Relaxed structures from a DFT study of these cases:
- Cu on Si's site in CoSi (P213)
- Cu on Co's site in CoSi (P213)

They can include metastable forms and reference structures, such as a clean host or a free molecule. Learned potentials proposed many of the starting structures, and made any amorphous part.

A periodic cell (Co107CuSi108), relaxed in r2SCAN:
216
Lattice="13.1487 0 0 0 13.1487 0 0 0 13.1487" pbc="T T T"
Co 5.036 0.642 0.63
Co 9.397 0.643 0.631
Co 0.63 5.036 0.642
Co 5.024 5.025 0.639
Co 9.407 5.02 0.637
Co 0.631 9.397 0.643
Co 5.022 9.404 0.638
Co 9.403 9.403 0.638
Cu 0.66 0.66 0.66
Si 5.898 2.885 0.684
Si 10.277 2.877 0.678
Si 1.547 2.962 0.689
Si 1.507 7.262 0.687
Si 5.892 7.261 0.685
Si 10.272 7.259 0.685
Si 1.514 11.573 0.685
Si 5.891 11.64 0.683
Si 10.261 11.641 0.679
Si 2.962 0.689 1.547
Si 7.262 0.687 1.507
Si 11.573 0.685 1.514
Si 2.884 5.083 1.516
Si 7.263 5.07 1.506
Si 11.641 5.07 1.505
Si 2.881 9.443 1.507
Si 7.259 9.45 1.506
Si 11.638 9.452 1.508
Co 12.516 11.621 1.533
Co 3.755 2.846 1.552
Co 8.131 2.833 1.552
Co 12.548 2.792 1.551
Co 3.746 7.217 1.553
Co 8.129 7.213 1.552
Co 12.509 7.214 1.554
Co 3.746 11.593 1.552
Co 8.124 11.596 1.552
Co 5.939 3.747 2.832
Co 10.329 3.74 2.821
Co 1.552 3.755 2.846
Co 1.552 8.131 2.833
Co 5.936 8.128 2.831
Co 10.318 8.126 2.831
Co 1.551 12.548 2.792
Co 5.935 12.512 2.828
Co 10.307 12.499 2.836
Si 5.083 1.516 2.884
Si 9.443 1.507 2.881
Si 0.684 5.898 2.885
Si 5.072 5.893 2.879
Si 9.451 5.888 2.876
Si 0.678 10.277 2.877
Si 5.07 10.272 2.876
Si 9.447 10.268 2.876
Si 0.689 1.547 2.962
Co 7.217 1.553 3.746
Co 11.593 1.552 3.746
Si 3.703 3.703 3.703
Si 8.082 3.699 3.698
Si 12.458 3.705 3.701
Co 2.832 5.939 3.747
Co 7.215 5.936 3.745
Co 11.595 5.936 3.743
Si 3.698 8.082 3.699
Si 8.08 8.08 3.698
Si 12.461 8.082 3.698
Co 2.821 10.329 3.74
Co 7.211 10.317 3.744
Co 11.598 10.323 3.738
Si 3.701 12.458 3.705
Si 8.077 12.461 3.7
Si 12.464 12.469 3.691
Co 2.846 1.552 3.755
Co 0.642 0.63 5.036
Co 5.025 0.639 5.024
Co 9.404 0.638 5.022
Co 0.639 5.024 5.025
Co 5.024 5.024 5.024
Co 9.406 5.02 5.019
Co 0.637 9.407 5.02
Co 5.019 9.406 5.02
Co 9.405 9.404 5.02
Si 1.516 2.884 5.083
Si 5.893 2.879 5.072
Si 10.272 2.876 5.07
Si 1.506 7.263 5.07
Si 5.89 7.261 5.069
Si 10.271 7.259 5.068
Si 1.505 11.641 5.07
Si 5.89 11.642 5.07
Si 10.27 11.64 5.07
Si 2.885 0.684 5.898
Si 7.261 0.685 5.892
Si 11.64 0.683 5.891
Co 3.747 2.832 5.939
Co 8.128 2.831 5.936
Co 12.512 2.828 5.935
Si 2.879 5.072 5.893
Si 7.261 5.069 5.89
Si 11.642 5.07 5.89
Co 3.745 7.215 5.936
Co 8.127 7.213 5.935
Co 12.51 7.214 5.934
Si 2.876 9.451 5.888
Si 7.26 9.45 5.889
Si 11.641 9.451 5.887
Co 3.743 11.595 5.936
Co 8.126 11.595 5.936
Co 12.509 11.594 5.931
Co 1.553 3.746 7.217
Co 5.936 3.745 7.215
Co 10.317 3.744 7.211
Co 1.552 8.129 7.213
Co 5.935 8.127 7.213
Co 10.318 8.127 7.212
Co 1.554 12.509 7.214
Co 5.934 12.51 7.214
Co 10.317 12.508 7.212
Si 0.687 1.507 7.262
Si 5.07 1.506 7.263
Si 9.45 1.506 7.259
Si 0.685 5.892 7.261
Si 5.069 5.89 7.261
Si 9.45 5.889 7.26
Si 0.685 10.272 7.259
Si 5.068 10.271 7.259
Si 9.449 10.27 7.259
Co 2.833 1.552 8.131
Co 7.213 1.552 8.129
Co 11.596 1.552 8.124
Si 3.699 3.698 8.082
Si 8.08 3.698 8.08
Si 12.461 3.7 8.077
Co 2.831 5.936 8.128
Co 7.213 5.935 8.127
Co 11.595 5.936 8.126
Si 3.698 8.08 8.08
Si 8.08 8.08 8.08
Si 12.462 8.08 8.079
Co 2.831 10.318 8.126
Co 7.212 10.318 8.127
Co 11.595 10.317 8.124
Si 3.698 12.461 8.082
Si 8.079 12.462 8.08
Si 12.461 12.46 8.075
Co 0.643 0.631 9.397
Co 5.02 0.637 9.407
Co 9.403 0.638 9.403
Si 1.507 2.881 9.443
Si 10.268 2.876 9.447
Co 0.638 5.022 9.404
Co 5.02 5.019 9.406
Co 9.404 5.02 9.405
Si 10.27 7.259 9.449
Co 0.638 9.403 9.403
Co 5.02 9.405 9.404
Co 9.404 9.404 9.404
Si 10.268 11.64 9.447
Si 5.888 2.876 9.451
Si 1.506 7.259 9.45
Si 5.889 7.26 9.45
Si 1.508 11.638 9.452
Si 5.887 11.641 9.451
Si 2.877 0.678 10.277
Si 7.259 0.685 10.272
Si 11.641 0.679 10.261
Co 3.74 2.821 10.329
Co 8.126 2.831 10.318
Co 12.499 2.836 10.307
Si 2.876 5.07 10.272
Si 7.259 5.068 10.271
Si 11.64 5.07 10.27
Co 3.744 7.211 10.317
Co 8.127 7.212 10.318
Co 12.508 7.212 10.317
Si 2.876 9.447 10.268
Si 7.259 9.449 10.27
Si 11.64 9.447 10.268
Co 3.738 11.598 10.323
Co 8.124 11.595 10.317
Co 12.513 11.589 10.313
Si 0.685 1.514 11.573
Si 5.07 1.505 11.641
Si 9.452 1.508 11.638
Co 1.552 3.746 11.593
Co 5.936 3.743 11.595
Co 10.323 3.738 11.598
Si 0.683 5.891 11.64
Si 5.07 5.89 11.642
Si 9.451 5.887 11.641
Co 1.552 8.124 11.596
Co 5.936 8.126 11.595
Co 10.317 8.124 11.595
Si 0.679 10.261 11.641
Si 5.07 10.27 11.64
Si 9.447 10.268 11.64
Co 1.533 12.516 11.621
Co 5.931 12.509 11.594
Co 10.313 12.513 11.589
Si 12.445 12.445 12.445
Co 11.621 1.533 12.516
Co 2.792 1.551 12.548
Co 7.214 1.554 12.509
Si 3.705 3.701 12.458
Si 8.082 3.698 12.461
Si 12.469 3.691 12.464
Co 2.828 5.935 12.512
Co 7.214 5.934 12.51
Co 11.594 5.931 12.509
Si 3.7 8.077 12.461
Si 8.08 8.079 12.462
Si 12.46 8.075 12.461
Co 2.836 10.307 12.499
Co 7.212 10.317 12.508
Co 11.589 10.313 12.513
Si 3.691 12.464 12.469
Si 8.075 12.461 12.46

A periodic cell (Co108CuSi107), relaxed in r2SCAN:
216
Lattice="13.1487 0 0 0 13.1487 0 0 0 13.1487" pbc="T T T"
Co 0.626 0.626 0.626
Co 5.017 0.631 0.624
Co 9.396 0.635 0.635
Co 0.624 5.017 0.631
Co 5.025 5.016 0.639
Co 9.406 5.024 0.634
Co 0.635 9.396 0.635
Co 5.02 9.399 0.641
Co 9.401 9.405 0.638
Si 1.502 2.872 0.678
Si 5.887 2.872 0.683
Si 10.271 2.878 0.68
Si 1.509 7.245 0.695
Si 5.885 7.249 0.697
Si 10.273 7.261 0.685
Si 1.502 11.636 0.681
Si 5.886 11.646 0.692
Si 10.267 11.642 0.685
Si 2.872 0.678 1.502
Si 7.245 0.695 1.509
Si 11.636 0.681 1.502
Co 3.734 2.791 1.451
Co 8.141 2.817 1.547
Co 12.495 2.818 1.534
Si 7.272 5.084 1.499
Si 11.641 5.068 1.504
Si 2.879 9.447 1.507
Si 7.257 9.453 1.509
Si 11.642 9.451 1.505
Si 2.903 5.012 1.577
Co 3.751 7.196 1.566
Co 8.131 7.22 1.554
Co 12.506 7.213 1.554
Co 3.743 11.588 1.552
Co 8.122 11.598 1.558
Co 12.505 11.591 1.55
Co 1.451 3.734 2.791
Co 10.32 3.749 2.828
Co 6.021 3.762 2.792
Co 1.547 8.141 2.817
Co 5.935 8.128 2.828
Co 10.318 8.134 2.829
Co 1.534 12.495 2.818
Co 5.923 12.535 2.832
Co 10.312 12.513 2.829
Si 0.678 1.502 2.872
Si 9.447 1.507 2.879
Si 5.012 1.577 2.903
Si 5.033 5.829 2.916
Si 0.683 5.887 2.872
Si 9.451 5.892 2.879
Si 0.68 10.271 2.878
Si 5.07 10.276 2.878
Si 9.446 10.276 2.878
Co 2.791 1.451 3.734
Co 11.588 1.552 3.743
Cu 3.698 3.698 3.698
Si 8.093 3.697 3.702
Si 12.459 3.696 3.692
Co 7.222 5.949 3.746
Co 11.59 5.943 3.746
Si 3.702 8.093 3.697
Si 8.077 8.085 3.698
Si 12.462 8.082 3.697
Co 2.828 10.32 3.749
Co 7.209 10.326 3.746
Co 11.589 10.321 3.746
Si 3.692 12.459 3.696
Si 8.067 12.475 3.698
Si 12.455 12.462 3.695
Co 7.196 1.566 3.751
Co 2.792 6.021 3.762
Co 0.631 0.624 5.017
Co 5.016 0.639 5.025
Co 9.399 0.641 5.02
Si 1.577 2.903 5.012
Si 5.829 2.916 5.033
Co 0.639 5.025 5.016
Co 9.408 5.023 5.026
Co 0.634 9.406 5.024
Co 5.026 9.408 5.023
Co 9.403 9.407 5.021
Si 10.276 2.878 5.07
Co 5.084 5.084 5.084
Si 1.499 7.272 5.084
Si 5.896 7.267 5.076
Si 10.273 7.264 5.069
Si 1.504 11.641 5.068
Si 10.267 11.647 5.068
Si 5.886 11.651 5.067
Si 2.916 5.033 5.829
Si 2.872 0.683 5.887
Si 7.249 0.697 5.885
Si 11.646 0.692 5.886
Co 8.128 2.828 5.935
Co 12.535 2.832 5.923
Si 7.267 5.076 5.896
Si 11.651 5.067 5.886
Co 3.746 7.222 5.949
Co 8.138 7.22 5.942
Co 12.509 7.215 5.94
Si 2.879 9.451 5.892
Si 7.261 9.456 5.891
Si 11.641 9.454 5.889
Co 3.746 11.59 5.943
Co 8.127 11.6 5.938
Co 12.507 11.594 5.938
Co 3.762 2.792 6.021
Si 0.695 1.509 7.245
Co 5.949 3.746 7.222
Co 10.326 3.746 7.209
Co 1.566 3.751 7.196
Si 0.697 5.885 7.249
Co 1.554 8.131 7.22
Co 5.942 8.138 7.22
Co 10.322 8.132 7.215
Co 1.554 12.506 7.213
Co 5.94 12.509 7.215
Co 10.321 12.515 7.211
Si 5.084 1.499 7.272
Si 9.453 1.509 7.257
Si 5.076 5.896 7.267
Si 9.456 5.891 7.261
Si 0.685 10.273 7.261
Si 5.069 10.273 7.264
Si 9.452 10.275 7.26
Co 2.817 1.547 8.141
Co 7.22 1.554 8.131
Co 11.598 1.558 8.122
Si 3.697 3.702 8.093
Si 8.085 3.698 8.077
Si 12.475 3.698 8.067
Co 2.828 5.935 8.128
Co 7.22 5.942 8.138
Co 11.6 5.938 8.127
Si 3.698 8.077 8.085
Si 8.083 8.083 8.083
Si 12.465 8.079 8.082
Co 2.829 10.318 8.134
Co 7.215 10.322 8.132
Co 11.595 10.32 8.13
Si 3.697 12.462 8.082
Si 8.082 12.465 8.079
Si 12.463 12.465 8.077
Co 0.635 0.635 9.396
Co 5.024 0.634 9.406
Co 9.405 0.638 9.401
Si 1.507 2.879 9.447
Si 10.276 2.878 9.446
Co 0.641 5.02 9.399
Co 5.023 5.026 9.408
Co 9.407 5.021 9.403
Co 0.638 9.401 9.405
Co 5.021 9.403 9.407
Co 9.405 9.405 9.405
Si 5.892 2.879 9.451
Si 1.509 7.257 9.453
Si 5.891 7.261 9.456
Si 10.275 7.26 9.452
Si 1.505 11.642 9.451
Si 5.889 11.641 9.454
Si 10.272 11.644 9.45
Si 2.878 0.68 10.271
Si 7.261 0.685 10.273
Si 11.642 0.685 10.267
Co 3.749 2.828 10.32
Co 8.134 2.829 10.318
Co 12.513 2.829 10.312
Si 2.878 5.07 10.276
Si 7.264 5.069 10.273
Si 11.647 5.068 10.267
Co 3.746 7.209 10.326
Co 8.132 7.215 10.322
Co 12.515 7.211 10.321
Si 2.878 9.446 10.276
Si 7.26 9.452 10.275
Si 11.644 9.45 10.272
Co 3.746 11.589 10.321
Co 8.13 11.595 10.32
Co 12.51 11.593 10.317
Si 0.681 1.502 11.636
Si 5.068 1.504 11.641
Si 9.451 1.505 11.642
Co 1.552 3.743 11.588
Co 5.943 3.746 11.59
Co 10.321 3.746 11.589
Si 0.692 5.886 11.646
Si 9.454 5.889 11.641
Co 1.558 8.122 11.598
Co 5.938 8.127 11.6
Co 10.32 8.13 11.595
Si 0.685 10.267 11.642
Si 5.068 10.267 11.647
Si 9.45 10.272 11.644
Co 1.55 12.505 11.591
Co 5.938 12.507 11.594
Co 10.317 12.51 11.593
Si 5.067 5.886 11.651
Co 2.818 1.534 12.495
Co 7.213 1.554 12.506
Co 11.591 1.55 12.505
Si 3.696 3.692 12.459
Si 8.082 3.697 12.462
Si 12.462 3.695 12.455
Co 2.832 5.923 12.535
Co 7.215 5.94 12.509
Co 11.594 5.938 12.507
Si 3.698 8.067 12.475
Si 8.079 8.082 12.465
Si 12.465 8.077 12.463
Co 2.829 10.312 12.513
Co 7.211 10.321 12.515
Co 11.593 10.317 12.51
Si 3.695 12.455 12.462
Si 8.077 12.463 12.465
Si 12.458 12.458 12.458
